Relaxed structures from a DFT study of atomic O adsorbed on TiN(111), with a full layer of O in the places of the next N

They can include metastable forms and reference structures, such as a clean host or a free molecule. Learned potentials proposed many of the starting structures, and made any amorphous part.

A slab (N36O25Ti48), relaxed in rev-vdW-DF2 with the first 48 atoms held:
109
Lattice="10.362 0 0 -5.181 8.9737 0 0 0 26.0364" pbc="T T F"
O 1.727 0 5.007
O 6.908 0 5.007
O -0.863 1.496 5.007
O 4.317 1.496 5.007
O 1.727 2.991 5.007
O 6.908 2.991 5.007
O -0.863 4.487 5.007
O 4.317 4.487 5.007
O -3.454 5.982 5.007
O 1.727 5.982 5.007
O -0.863 7.479 5.007
O 4.317 7.479 5.007
Ti 3.454 0 5.958
Ti 8.635 0 5.958
Ti 0.863 1.496 5.958
Ti 6.045 1.496 5.958
Ti -1.727 2.991 5.958
Ti 3.454 2.991 5.958
Ti 0.863 4.487 5.958
Ti 6.045 4.487 5.958
Ti -1.727 5.982 5.958
Ti 3.454 5.982 5.958
Ti -4.317 7.479 5.958
Ti 0.863 7.479 5.958
N 0 0 7.18
N 5.181 0 7.18
N 2.591 1.496 7.18
N 7.772 1.496 7.18
N 0 2.991 7.18
N 5.181 2.991 7.18
N -2.591 4.487 7.18
N 2.591 4.487 7.18
N 0 5.982 7.18
N 5.181 5.982 7.18
N -2.591 7.479 7.18
N 2.591 7.479 7.18
Ti 1.727 0 8.401
Ti 6.908 0 8.401
Ti -0.863 1.496 8.401
Ti 4.317 1.496 8.401
Ti 1.727 2.991 8.401
Ti 6.908 2.991 8.401
Ti -0.863 4.487 8.401
Ti 4.317 4.487 8.401
Ti -3.454 5.982 8.401
Ti 1.727 5.982 8.401
Ti -0.863 7.479 8.401
Ti 4.317 7.479 8.401
N 3.456 0.003 9.625
N 0.873 1.512 9.612
N 6.053 1.484 9.613
N -1.726 2.994 9.625
N 3.453 3.002 9.624
N 0.873 4.491 9.624
N 6.039 4.496 9.623
N -1.741 5.984 9.613
N 3.455 5.984 9.619
N 0.874 7.478 9.623
N 6.038 7.473 9.624
N 3.453 8.965 9.624
Ti 0.021 0.036 10.779
Ti 2.596 1.519 10.832
Ti 7.778 1.482 10.831
Ti 0.017 3.007 10.832
Ti 5.202 2.965 10.78
Ti 7.757 4.497 10.834
Ti -0.033 5.988 10.78
Ti -2.606 7.477 10.831
Ti 0.016 8.967 10.834
Ti 2.614 4.528 10.887
Ti 5.141 5.989 10.884
Ti 2.616 7.447 10.884
N 4.349 4.44 12.029
N 1.67 5.987 12.029
N 4.348 7.53 12.03
N 1.728 0.008 12.064
N 6.909 0.004 12.07
N -0.857 1.501 12.064
N 4.323 1.495 12.067
N 1.729 2.996 12.07
N 6.91 2.989 12.066
N -0.867 4.492 12.067
N -3.451 5.985 12.069
N -0.867 7.479 12.066
Ti 0.858 1.485 13.334
Ti 6.044 1.527 13.332
Ti 3.463 3.075 13.267
Ti 0.932 4.537 13.268
Ti 5.98 4.534 13.269
Ti -1.7 5.997 13.332
Ti 0.936 7.446 13.269
Ti 5.98 7.452 13.265
Ti 3.463 8.905 13.265
Ti 3.465 0.01 13.409
Ti -1.724 3.006 13.409
O 5.168 0.012 14.229
O 2.59 1.478 14.228
O 7.774 1.519 14.227
O -0.015 2.982 14.228
O 5.178 3.001 14.248
O -2.574 4.482 14.229
O 0.01 5.985 14.248
O -2.572 7.492 14.227
O 5.18 8.972 14.247
O 2.551 4.42 14.358
O 5.267 5.987 14.36
O 2.551 7.555 14.36
Ti 3.457 5.989 15.117
O 3.457 5.987 16.733

A slab (N36O25Ti48), relaxed in vdW-DF2 with the first 48 atoms held:
109
Lattice="10.6041 0 0 -5.3021 9.1834 0 0 0 26.6448" pbc="T T F"
O 1.768 0 5.124
O 7.069 0 5.124
O -0.883 1.531 5.124
O 4.418 1.531 5.124
O 1.768 3.061 5.124
O 7.069 3.061 5.124
O -0.883 4.592 5.124
O 4.418 4.592 5.124
O -3.535 6.122 5.124
O 1.768 6.122 5.124
O -0.883 7.653 5.124
O 4.418 7.653 5.124
Ti 3.534 0 6.098
Ti 8.837 0 6.098
Ti 0.883 1.531 6.098
Ti 6.186 1.531 6.098
Ti -1.768 3.061 6.098
Ti 3.534 3.061 6.098
Ti 0.883 4.592 6.098
Ti 6.186 4.592 6.098
Ti -1.768 6.122 6.098
Ti 3.534 6.122 6.098
Ti -4.418 7.653 6.098
Ti 0.883 7.653 6.098
N 0 0 7.348
N 5.302 0 7.348
N 2.651 1.531 7.348
N 7.953 1.531 7.348
N 0 3.061 7.348
N 5.302 3.061 7.348
N -2.651 4.592 7.348
N 2.651 4.592 7.348
N 0 6.122 7.348
N 5.302 6.122 7.348
N -2.651 7.653 7.348
N 2.651 7.653 7.348
Ti 1.768 0 8.597
Ti 7.069 0 8.597
Ti -0.883 1.531 8.597
Ti 4.418 1.531 8.597
Ti 1.768 3.061 8.597
Ti 7.069 3.061 8.597
Ti -0.883 4.592 8.597
Ti 4.418 4.592 8.597
Ti -3.535 6.122 8.597
Ti 1.768 6.122 8.597
Ti -0.883 7.653 8.597
Ti 4.418 7.653 8.597
N 0.894 1.548 9.839
N 6.195 1.517 9.84
N 3.535 3.071 9.85
N 0.892 4.596 9.85
N 6.181 4.599 9.848
N -1.784 6.124 9.84
N 3.535 6.124 9.839
N 6.179 7.648 9.85
N 0.892 7.652 9.848
N 3.533 9.176 9.849
N 3.536 0.002 9.853
N -1.766 3.064 9.852
Ti 0.024 0.043 11.02
Ti 5.326 3.028 11.021
Ti -0.041 6.127 11.022
Ti 7.963 1.51 11.088
Ti 2.659 1.558 11.09
Ti 0.02 3.082 11.09
Ti 7.932 4.601 11.091
Ti 5.247 6.128 11.15
Ti -2.674 7.652 11.089
Ti 0.019 9.17 11.091
Ti 2.682 4.645 11.152
Ti 2.683 7.608 11.15
N 1.765 0.013 12.34
N -0.872 1.535 12.34
N 4.429 1.528 12.344
N 1.773 3.071 12.349
N 7.07 3.052 12.344
N 4.458 4.53 12.296
N -0.892 4.599 12.344
N 1.694 6.126 12.296
N 7.065 6.125 12.348
N -0.892 7.649 12.344
N 4.457 7.72 12.296
N 1.772 9.181 12.349
Ti 3.537 3.163 13.574
Ti 0.97 4.645 13.574
Ti 6.107 4.653 13.577
Ti 0.976 7.616 13.577
Ti 6.11 7.614 13.57
Ti 3.538 9.098 13.57
Ti 0.866 1.499 13.663
Ti 6.174 1.584 13.659
Ti -1.716 6.139 13.659
Ti 3.548 0.01 13.763
Ti -1.765 3.077 13.763
O 5.286 0.015 14.537
O 2.65 1.509 14.537
O 7.955 1.558 14.535
O -0.018 3.049 14.537
O -2.63 4.586 14.537
O -2.628 7.669 14.534
O 0 0 14.559
O 5.3 3.069 14.56
O 0.008 6.125 14.56
O 2.622 4.542 14.679
O 5.367 6.127 14.679
O 2.623 7.712 14.68
Ti 3.538 6.128 15.478
O 3.538 6.127 17.116

A slab (N36O25Ti48), relaxed in RPBE with the first 48 atoms held:
109
Lattice="10.4686 0 0 -5.2343 9.066 0 0 0 26.3042" pbc="T T F"
O 1.745 0 5.058
O 6.979 0 5.058
O -0.872 1.512 5.058
O 4.361 1.512 5.058
O 1.745 3.022 5.058
O 6.979 3.022 5.058
O -0.872 4.533 5.058
O 4.361 4.533 5.058
O -3.489 6.044 5.058
O 1.745 6.044 5.058
O -0.872 7.555 5.058
O 4.361 7.555 5.058
Ti 3.489 0 6.02
Ti 8.724 0 6.02
Ti 0.872 1.512 6.02
Ti 6.107 1.512 6.02
Ti -1.745 3.022 6.02
Ti 3.489 3.022 6.02
Ti 0.872 4.533 6.02
Ti 6.107 4.533 6.02
Ti -1.745 6.044 6.02
Ti 3.489 6.044 6.02
Ti -4.361 7.555 6.02
Ti 0.872 7.555 6.02
N 0 0 7.254
N 5.234 0 7.254
N 2.617 1.512 7.254
N 7.852 1.512 7.254
N 0 3.022 7.254
N 5.234 3.022 7.254
N -2.617 4.533 7.254
N 2.617 4.533 7.254
N 0 6.044 7.254
N 5.234 6.044 7.254
N -2.617 7.555 7.254
N 2.617 7.555 7.254
Ti 1.745 0 8.487
Ti 6.979 0 8.487
Ti -0.872 1.512 8.487
Ti 4.361 1.512 8.487
Ti 1.745 3.022 8.487
Ti 6.979 3.022 8.487
Ti -0.872 4.533 8.487
Ti 4.361 4.533 8.487
Ti -3.489 6.044 8.487
Ti 1.745 6.044 8.487
Ti -0.872 7.555 8.487
Ti 4.361 7.555 8.487
N 3.491 0.003 9.725
N 0.882 1.528 9.713
N 6.115 1.5 9.714
N -1.743 3.025 9.725
N 3.489 3.032 9.723
N 0.881 4.537 9.723
N 6.102 4.542 9.722
N -1.759 6.046 9.714
N 3.491 6.046 9.718
N 0.882 7.556 9.722
N 6.101 7.55 9.723
N 3.488 9.059 9.723
Ti 0.02 0.036 10.883
Ti 2.625 1.536 10.948
Ti 7.861 1.496 10.946
Ti 0.018 3.041 10.948
Ti 5.255 2.997 10.884
Ti 7.835 4.542 10.949
Ti -0.032 6.05 10.884
Ti -2.635 7.556 10.947
Ti 0.016 9.056 10.949
Ti 2.642 4.576 11.002
Ti 5.193 6.051 10.999
Ti 2.644 7.523 10.999
N 1.744 0.009 12.187
N 6.982 0.001 12.195
N -0.865 1.515 12.188
N 4.368 1.511 12.191
N 1.749 3.03 12.196
N 6.981 3.02 12.191
N -0.875 4.538 12.191
N 4.396 4.484 12.151
N -3.49 6.047 12.195
N 1.686 6.049 12.151
N -0.875 7.556 12.191
N 4.394 7.61 12.151
Ti 3.499 3.115 13.398
Ti 0.948 4.588 13.399
Ti 6.035 4.587 13.402
Ti 0.955 7.52 13.402
Ti 6.037 7.527 13.394
Ti 3.499 8.992 13.394
Ti 0.86 1.49 13.462
Ti 6.101 1.556 13.459
Ti -1.703 6.062 13.459
Ti 3.503 0.011 13.585
Ti -1.742 3.039 13.585
O 5.216 0.019 14.377
O 2.613 1.485 14.376
O 7.851 1.544 14.374
O -0.021 3.006 14.376
O 5.231 3.034 14.39
O -2.591 4.527 14.377
O 0.012 6.047 14.39
O -2.589 7.571 14.373
O 5.233 9.064 14.389
O 2.579 4.468 14.508
O 5.319 6.049 14.51
O 2.579 7.631 14.51
Ti 3.493 6.051 15.29
O 3.492 6.048 16.911
